Relaxed structures: Fd-3m HfMo2(110) on Pnma YAlO3(001)

1 cell of HfMo2(110) on 1 of YAlO3(001), with [1-10] along [100]; the film is strained by −0.4% and −2.3% in the plane and +1.3% along its normal. The learned potential PET-MAD placed the film on the substrate, for up to three pairs of terminations. DFT then relaxed up to 6 Å on each side of the interface, with the rest of the substrate held and the rest of the film rigid, and the same atoms of each slab alone.

The interface (14 Al, 10 Hf, 20 Mo, 42 O and 14 Y atoms), relaxed in r2SCAN+rVV10:
100
Lattice="5.3082 0 0 0 7.3587 0 0 0 44.8" pbc="T T F"
O 1.717 0.129 6.877
O 1.718 3.551 6.875
O 0.017 5.519 7.417
Y 2.765 1.843 7.713
Y 2.428 5.521 7.683
Al 0.158 3.725 7.839
Al 0.158 7.313 7.84
O 5.098 1.84 7.909
O 3.788 3.954 8.802
O 3.788 7.083 8.804
O 1.081 3.957 9.393
O 1.083 7.078 9.391
O 2.512 1.839 9.924
Y 5.016 5.519 10.27
Al 2.664 0.001 10.356
Y 0.253 1.84 10.411
Al 2.664 3.677 10.357
O 2.791 5.518 10.782
O 4.205 0.337 11.428
O 4.205 3.342 11.428
O 1.565 0.328 11.899
O 1.565 3.351 11.899
O 0.111 5.519 12.514
Al 0 0 12.943
Y 2.93 1.84 12.882
Al 0 3.679 12.943
Y 2.378 5.519 13.004
O 5.197 1.84 13.373
O 3.752 4.001 14.009
O 3.752 7.037 14.009
O 1.098 4.001 14.461
O 1.098 7.037 14.461
O 2.543 1.84 15.098
Al 2.654 0 15.527
Al 2.654 3.679 15.527
Y 5.032 5.519 15.466
Y 0.276 1.84 15.588
O 2.765 5.519 15.957
O 4.21 0.322 16.593
O 4.21 3.357 16.593
O 1.556 0.322 17.045
O 1.556 3.357 17.045
O 0.111 5.519 17.682
Al 0 0 18.111
Y 2.93 1.84 18.05
Al 0 3.679 18.111
Y 2.378 5.519 18.172
O 5.197 1.84 18.541
O 3.745 3.99 19.164
O 3.741 7.043 19.166
O 1.094 3.993 19.637
O 1.088 7.041 19.645
O 2.511 1.838 20.258
Y 5.015 5.508 20.604
Al 2.64 0.023 20.715
Y 0.265 1.842 20.744
Al 2.663 3.648 20.71
O 2.755 5.511 21.085
O 4.192 0.324 21.715
O 4.247 3.353 21.718
O 1.525 0.332 22.302
O 1.538 3.354 22.276
O 0.11 5.552 22.853
Al 5.16 7.346 23.202
Al 5.272 3.694 23.276
Y 2.371 5.518 23.275
Y 2.78 1.9 23.546
O 5.237 1.749 23.873
O 3.664 3.926 24.102
O 3.6 7.155 24.258
Hf 0.212 1.665 26.036
Mo 4.177 4.251 26.023
Mo 1.346 4.389 26.157
Hf 2.911 7.056 26.203
Mo 2.86 2.546 27.293
Mo 0.221 6.258 27.421
Mo 1.561 0.712 28.747
Mo 4.21 0.69 28.743
Hf 0.224 3.456 28.735
Hf 2.888 5.259 28.772
Mo 2.879 2.513 30.087
Mo 0.237 6.193 30.117
Hf 0.227 1.601 31.457
Mo 1.555 4.358 31.457
Mo 4.208 4.359 31.458
Hf 2.882 7.118 31.457
Mo 2.881 2.519 32.808
Mo 0.229 6.198 32.807
Mo 1.556 0.68 34.13
Mo 4.21 0.68 34.128
Hf 0.228 3.439 34.147
Hf 2.881 5.286 34.145
Mo 2.884 2.502 35.471
Mo 0.229 6.218 35.471
Hf 0.232 1.594 36.788
Mo 1.557 4.359 36.844
Mo 4.212 4.356 36.848
Hf 2.887 7.13 36.782
Mo 2.89 2.487 37.979
Mo 0.238 6.227 37.974

The strained slab of Fd-3m HfMo2(110) alone (10 Hf and 20 Mo atoms), relaxed in r2SCAN+rVV10:
30
Lattice="5.3082 0 0 0 7.3587 0 0 0 25.6" pbc="T T F"
Mo 1.531 4.186 6.852
Mo 4.189 4.339 6.864
Hf 0.143 1.551 6.963
Hf 2.796 6.976 6.962
Mo 2.799 2.451 8.105
Mo 0.15 6.082 8.109
Mo 1.456 0.575 9.481
Mo 4.11 0.596 9.482
Hf 0.145 3.372 9.469
Hf 2.799 5.157 9.469
Mo 2.794 2.426 10.854
Mo 0.14 6.103 10.855
Hf 0.141 1.507 12.19
Mo 1.469 4.264 12.189
Mo 4.123 4.265 12.19
Hf 2.796 7.024 12.189
Mo 2.796 2.425 13.54
Mo 0.143 6.104 13.539
Mo 1.47 0.586 14.862
Mo 4.124 0.586 14.86
Hf 0.142 3.345 14.879
Hf 2.795 5.192 14.877
Mo 2.798 2.408 16.203
Mo 0.144 6.124 16.203
Hf 0.146 1.5 17.52
Hf 2.801 7.036 17.514
Mo 1.471 4.265 17.576
Mo 4.126 4.262 17.58
Mo 2.805 2.393 18.712
Mo 0.153 6.133 18.706

The interface (14 Al, 10 Hf, 20 Mo, 42 O and 14 Y atoms), relaxed in r2SCAN+rVV10:
100
Lattice="5.3082 0 0 0 7.3587 0 0 0 44.8" pbc="T T F"
O 3.392 0.106 6.786
O 1.704 3.605 6.874
O 0.145 5.619 7.387
Y 2.457 5.644 7.714
Y 2.761 1.975 7.772
Al 4.95 7.308 7.815
Al 0.192 3.791 7.858
O 5.194 1.831 7.98
O 3.8 3.99 8.744
O 3.868 6.945 9.169
O 1.193 7.127 9.2
O 1.087 3.94 9.44
O 2.57 1.857 10.001
Y 0.251 1.824 10.428
Al 2.662 3.687 10.442
Y 5.096 5.529 10.376
Al 2.661 7.352 10.447
O 2.75 5.495 10.889
O 4.232 3.365 11.468
O 4.185 0.361 11.567
O 1.52 0.319 11.912
O 1.568 3.343 11.976
O 0.111 5.519 12.594
Al 0 0 13.023
Y 2.93 1.84 12.962
Al 0 3.679 13.023
Y 2.378 5.519 13.084
O 5.197 1.84 13.453
O 3.752 4.001 14.089
O 3.752 7.037 14.089
O 1.098 4.001 14.541
O 1.098 7.037 14.541
O 2.543 1.84 15.178
Y 5.032 5.519 15.546
Al 2.654 0 15.607
Al 2.654 3.679 15.607
Y 0.276 1.84 15.668
O 2.765 5.519 16.037
O 4.21 0.322 16.673
O 4.21 3.357 16.673
O 1.556 0.322 17.125
O 1.556 3.357 17.125
O 0.111 5.519 17.762
Y 2.93 1.84 18.13
Al 0 0 18.191
Al 0 3.679 18.191
Y 2.378 5.519 18.252
O 5.197 1.84 18.62
O 3.747 4.006 19.243
O 3.77 7.041 19.294
O 1.095 3.982 19.728
O 1.101 7.024 19.698
O 2.55 1.844 20.327
Y 5.026 5.495 20.711
Al 2.648 0.017 20.791
Y 0.248 1.827 20.816
Al 2.67 3.648 20.79
O 2.748 5.502 21.199
O 4.273 3.38 21.769
O 4.138 0.275 21.976
O 1.509 0.397 22.205
O 1.548 3.334 22.384
O 0.146 5.543 22.988
Al 0.11 0.011 23.3
Al 5.261 3.662 23.356
Y 2.396 5.485 23.403
Y 2.77 1.838 23.614
O 5.085 1.754 23.893
O 3.651 3.882 24.152
O 1.473 0.025 24.667
Hf 0.062 1.431 26.034
Mo 3.954 4.19 26.113
Mo 1.26 4.162 26.332
Hf 2.625 6.932 26.318
Mo 2.685 2.353 27.402
Mo 5.307 6.016 27.509
Mo 1.349 0.51 28.832
Mo 4.007 0.516 28.822
Hf 0.009 3.241 28.837
Hf 2.666 5.08 28.879
Mo 2.667 2.329 30.191
Mo 0.021 6.014 30.204
Hf 0.015 1.409 31.548
Mo 1.342 4.166 31.547
Mo 3.996 4.167 31.548
Hf 2.669 6.926 31.548
Mo 2.669 2.328 32.898
Mo 0.016 6.006 32.898
Mo 1.343 0.488 34.22
Mo 3.998 0.488 34.218
Hf 0.015 3.247 34.238
Hf 2.668 5.094 34.236
Mo 2.671 2.31 35.562
Mo 0.017 6.026 35.562
Hf 0.019 1.402 36.878
Mo 1.344 4.167 36.935
Mo 3.999 4.164 36.939
Hf 2.674 6.938 36.873
Mo 2.678 2.295 38.07
Mo 0.026 6.035 38.065

The interface (14 Al, 10 Hf, 20 Mo, 42 O and 14 Y atoms), relaxed in r2SCAN+rVV10:
100
Lattice="5.3082 0 0 0 7.3587 0 0 0 44.8" pbc="T T F"
O 3.392 0.106 6.721
O 1.704 3.605 6.809
O 0.145 5.619 7.321
Y 2.457 5.644 7.649
Y 2.761 1.975 7.707
Al 4.95 7.308 7.75
Al 0.192 3.791 7.793
O 5.194 1.831 7.915
O 3.8 3.99 8.679
O 3.868 6.945 9.104
O 1.193 7.127 9.135
O 1.087 3.94 9.375
O 2.57 1.857 9.935
Y 5.096 5.529 10.311
Y 0.251 1.824 10.363
Al 2.662 3.687 10.377
Al 2.661 7.352 10.382
O 2.75 5.495 10.824
O 4.232 3.365 11.403
O 4.185 0.361 11.502
O 1.52 0.319 11.847
O 1.568 3.343 11.911
O 0.111 5.519 12.529
Y 2.93 1.84 12.897
Al 0 0 12.958
Al 0 3.679 12.958
Y 2.378 5.519 13.019
O 5.197 1.84 13.387
O 3.752 4.001 14.024
O 3.752 7.037 14.024
O 1.098 4.001 14.476
O 1.098 7.037 14.476
O 2.543 1.84 15.113
Al 2.654 0 15.542
Al 2.654 3.679 15.542
Y 5.032 5.519 15.481
Y 0.276 1.84 15.603
O 2.765 5.519 15.972
O 4.21 0.322 16.608
O 4.21 3.357 16.608
O 1.556 0.322 17.06
O 1.556 3.357 17.06
O 0.111 5.519 17.697
Al 0 0 18.126
Y 2.93 1.84 18.065
Al 0 3.679 18.126
Y 2.378 5.519 18.187
O 5.197 1.84 18.555
O 3.746 4.006 19.176
O 3.747 7.035 19.186
O 1.105 3.981 19.67
O 1.105 7.05 19.666
O 2.548 1.846 20.266
Y 5.008 5.511 20.622
Y 0.294 1.84 20.716
Al 2.684 3.64 20.749
Al 2.682 0.039 20.756
O 2.738 5.506 21.156
O 4.286 0.248 21.703
O 4.299 3.404 21.675
O 1.633 0.403 22.312
O 1.566 3.313 22.38
O 0.112 5.579 22.884
Al 0.027 0.098 23.157
Al 5.217 3.519 23.239
Y 2.338 5.481 23.343
O 4.994 1.753 23.84
Y 2.578 1.894 23.953
O 3.711 3.971 24.18
O 1.099 7.171 24.795
Mo 4.982 5.532 25.056
Hf 5.073 1.096 26.205
Mo 1.034 3.837 26.342
Mo 3.618 3.865 26.354
Hf 2.38 6.621 26.43
Mo 2.367 2.024 27.539
Mo 5.016 5.699 27.768
Mo 1.04 0.204 28.995
Mo 3.687 0.201 29.01
Hf 5.007 2.928 29.007
Hf 2.356 4.75 29.04
Mo 2.355 1.998 30.366
Mo 5.011 5.685 30.401
Hf 5.011 1.087 31.727
Mo 1.029 3.845 31.727
Mo 3.684 3.847 31.726
Hf 2.356 6.604 31.727
Mo 2.356 2.004 33.055
Mo 5.01 5.695 33.064
Mo 1.046 0.193 34.408
Mo 3.667 0.192 34.408
Hf 5.007 2.928 34.422
Hf 2.357 4.742 34.396
Mo 5.015 5.67 35.696
Mo 2.353 2.011 35.875
Hf 5.009 1.018 37.002
Hf 2.36 6.494 37.02
Mo 1.074 3.768 37.094
Mo 3.635 3.766 37.09
Mo 5.008 5.63 38.133

The strained slab of Fd-3m HfMo2(110) alone (10 Hf and 20 Mo atoms), relaxed in r2SCAN+rVV10:
30
Lattice="5.3082 0 0 0 7.3587 0 0 0 25.92" pbc="T T F"
Mo 5.056 5.647 6.482
Mo 1.101 3.789 7.563
Mo 3.705 3.788 7.563
Hf 5.057 1.025 7.664
Hf 2.402 6.523 7.681
Mo 2.402 2.025 8.814
Mo 5.056 5.662 8.979
Hf 5.056 2.887 10.234
Mo 1.084 0.147 10.271
Mo 3.72 0.147 10.27
Hf 2.402 4.704 10.25
Mo 2.402 1.972 11.604
Mo 5.056 5.628 11.636
Hf 5.056 1.05 12.961
Mo 1.074 3.808 12.962
Mo 3.729 3.81 12.961
Hf 2.401 6.567 12.961
Mo 2.401 1.967 14.289
Mo 5.055 5.658 14.298
Mo 1.091 0.156 15.643
Mo 3.712 0.155 15.643
Hf 2.402 4.705 15.631
Hf 5.052 2.891 15.657
Mo 5.06 5.633 16.93
Mo 2.398 1.974 17.109
Hf 5.054 0.981 18.236
Mo 1.119 3.731 18.328
Mo 3.68 3.729 18.324
Hf 2.405 6.457 18.255
Mo 5.053 5.593 19.367
